Relaxed crystal structures

LaPm2Si4 (Immm), relaxed in r2SCAN:
{"group": "Immm", "cell": {"a": 3.949, "b": 4.495, "c": 17.877}, "sites": [["La", "2a", 0, 0, 0], ["Pm", "4j", 0.5, 0, 0.1821], ["Si", "4i", 0, 0, 0.4332], ["Si", "4j", 0.5, 0, 0.3537]]}
